Relaxed crystal structures

CaGa2O4 (Pna21), relaxed in r2SCANh:
{"group": "Pna2_1", "cell": {"a": 10.307, "b": 7.717, "c": 9.118}, "sites": [["Ca", "4a", 0.1142, 0.0031, 0], ["Ca", "4a", 0.1797, 0.4936, 0.048], ["Ga", "4a", 0.0939, 0.6852, 0.6715], ["Ga", "4a", 0.1164, 0.284, 0.6726], ["Ga", "4a", 0.1291, 0.6918, 0.3446], ["Ga", "4a", 0.1518, 0.24, 0.3455], ["O", "4a", 0.0315, 0.4766, 0.6084], ["O", "4a", 0.042, 0.2402, 0.8521], ["O", "4a", 0.0471, 0.1736, 0.1943], ["O", "4a", 0.092, 0.1348, 0.5154], ["O", "4a", 0.1801, 0.6578, 0.8436], ["O", "4a", 0.1967, 0.4706, 0.3197], ["O", "4a", 0.2053, 0.7459, 0.5221], ["O", "4a", 0.204, 0.7941, 0.1791]]}

BaIn2O4 (Pna21), relaxed in r2SCANh:
{"group": "Pna2_1", "cell": {"a": 11.606, "b": 8.586, "c": 9.982}, "sites": [["Ba", "4a", 0.1113, -0.0206, 0], ["Ba", "4a", 0.1877, 0.4429, 0.0301], ["In", "4a", 0.0782, 0.6667, 0.6797], ["In", "4a", 0.1261, 0.2715, 0.6882], ["In", "4a", 0.1124, 0.662, 0.33], ["In", "4a", 0.1677, 0.2361, 0.3447], ["O", "4a", 0.003, 0.4469, 0.6607], ["O", "4a", 0.0491, 0.239, 0.872], ["O", "4a", 0.061, 0.1876, 0.189], ["O", "4a", 0.11, 0.1353, 0.52], ["O", "4a", 0.1624, 0.6685, 0.8587], ["O", "4a", 0.2133, 0.4635, 0.3066], ["O", "4a", 0.1863, 0.6926, 0.5223], ["O", "4a", 0.2032, 0.8195, 0.21]]}

BaGa2O4 (Pna21), relaxed in r2SCANh:
{"group": "Pna2_1", "cell": {"a": 10.635, "b": 8.538, "c": 9.478}, "sites": [["Ba", "4a", 0.0877, 0, 0], ["Ba", "4a", 0.1636, 0.5051, 0.0354], ["Ga", "4a", 0.0913, 0.7067, 0.6794], ["Ga", "4a", 0.1382, 0.3175, 0.68], ["Ga", "4a", 0.1171, 0.7041, 0.3542], ["Ga", "4a", 0.1586, 0.2939, 0.3543], ["O", "4a", 0.074, 0.5049, 0.6257], ["O", "4a", 0.056, 0.2682, 0.8446], ["O", "4a", 0.0702, 0.2171, 0.2042], ["O", "4a", 0.1062, 0.1992, 0.5197], ["O", "4a", 0.1743, 0.733, 0.8455], ["O", "4a", 0.1834, 0.5068, 0.3322], ["O", "4a", 0.1524, 0.8066, 0.5214], ["O", "4a", 0.1899, 0.8094, 0.2037]]}

Tl2BaO4 (P21/m), relaxed in r2SCANh:
{"group": "P2_1/m", "cell": {"a": 6.541, "b": 4.574, "c": 8.098, "beta": 100.62}, "sites": [["Ba", "2e", 0.2342, 0.25, 0.4229], ["Tl", "2e", 0.3463, 0.25, 0.8627], ["Tl", "2e", 0.8453, 0.25, 0.887], ["O", "2e", 0.0389, 0.25, 0.6853], ["O", "2e", 0.1476, 0.25, 0.0742], ["O", "2e", 0.5611, 0.25, 0.6758], ["O", "2e", 0.6347, 0.25, 0.0704]]}

Tl2BaO4 (I4/m), relaxed in r2SCANh:
{"group": "I4/m", "cell": {"a": 18.092, "c": 3.62}, "sites": [["Ba", "8h", 0.254, 0.0564, 0.5], ["Tl", "8h", 0.3276, 0.2373, 0.5], ["Tl", "8h", 0.428, 0.1105, 0], ["O", "8h", 0.3978, 0.0412, 0.5], ["O", "8h", 0.4461, 0.2144, 0.5], ["O", "8h", 0.3173, 0.1429, 0], ["O", "8h", 0.2986, 0.3039, 0]]}

SrGa2O4 (P21/m), relaxed in r2SCANh:
{"group": "P2_1/m", "cell": {"a": 5.79, "b": 3.994, "c": 7.414, "beta": 101.3}, "sites": [["Sr", "2e", 0.2296, 0.25, 0.4227], ["Ga", "2e", 0.3465, 0.25, 0.8714], ["Ga", "2e", 0.8444, 0.25, 0.8913], ["O", "2e", 0.0428, 0.25, 0.7009], ["O", "2e", 0.1439, 0.25, 0.0711], ["O", "2e", 0.5582, 0.25, 0.6968], ["O", "2e", 0.64, 0.25, 0.0704]]}

BaGa2O4 (P-31m), relaxed in r2SCANh:
{"group": "P-31m", "cell": {"a": 5.406, "c": 8.531}, "sites": [["Ba", "1a", 0, 0, 0], ["Ba", "1b", 0, 0, 0.5], ["Ga", "4h", "1/3", "2/3", 0.287], ["O", "2d", "1/3", "2/3", 0.5], ["O", "6k", 0.3523, 0, 0.2225]]}

BaGa2O4 (Cm), relaxed in r2SCANh:
{"group": "Cm", "cell": {"a": 5.42, "b": 9.351, "c": 8.516, "beta": 90.1}, "sites": [["Ba", "2a", 0, 0, 0], ["Ba", "2a", 0.0191, 0, 0.5001], ["Ga", "4b", 0.0029, 0.3332, 0.2872], ["Ga", "4b", 0.0051, 0.3326, 0.7129], ["O", "2a", 0.3584, 0, 0.2192], ["O", "2a", 0.6574, 0, 0.7705], ["O", "4b", 0.1834, 0.1776, 0.781], ["O", "4b", 0.3259, 0.3247, 0.2242], ["O", "4b", 0.4712, 0.1685, 0.5001]]}
